Relaxed surfaces of InAlF6 (R-3)

Miller indices refer to the conventional cell with roughly a = 5.1 Å, c = 13.4 Å. A slab's termination, or an adsorbate's site, needn't be the most stable one. Unless it was free, the lattice is the bulk crystal's, which may come from another functional.

A (01-12) slab (2 Al, 12 F and 2 In atoms), relaxed in r2SCAN+rVV10:
16
Lattice="4.9518 0 0 0 5.3356 0 0 0 21.2916" pbc="T T F"
F 3.182 2.518 7.147
F 1.454 4.183 8.238
F 0.96 1.635 8.266
Al 2.42 2.667 8.624
In 0.002 0.03 9.065
F 3.255 1.148 9.326
F 3.785 3.713 9.332
F 1.693 2.844 10.338
F 0.783 0.193 10.953
F 4.173 1.89 11.965
F 3.643 4.66 11.96
In 2.473 3.007 12.226
Al 0.056 0.371 12.668
F 1.515 1.403 13.026
F 1.022 4.19 13.054
F 4.246 0.519 14.145

A (01-12) slab with H2O added as an adsorbate (2 Al, 12 F, 2 H, 2 In and 1 O atoms), relaxed in r2SCAN+rVV10 with the first 8 atoms held:
19
Lattice="4.9518 0 0 0 5.3356 0 0 0 21.2916" pbc="T T F"
F 3.182 2.518 5.897
F 0.96 1.635 7.016
F 1.454 4.183 6.988
Al 2.42 2.667 7.374
In 0.002 0.03 7.815
F 3.255 1.148 8.076
F 3.785 3.713 8.082
F 1.693 2.844 9.088
F 0.808 0.18 9.681
F 4.138 1.89 10.634
F 3.554 4.762 10.64
In 2.438 3.054 11.018
Al 4.948 0.403 11.308
F 1.425 1.401 11.76
F 0.857 4.201 11.776
F 4.2 0.553 12.869
O 3.252 3.094 13.047
H 3.742 2.256 13.202
H 3.823 3.859 13.235
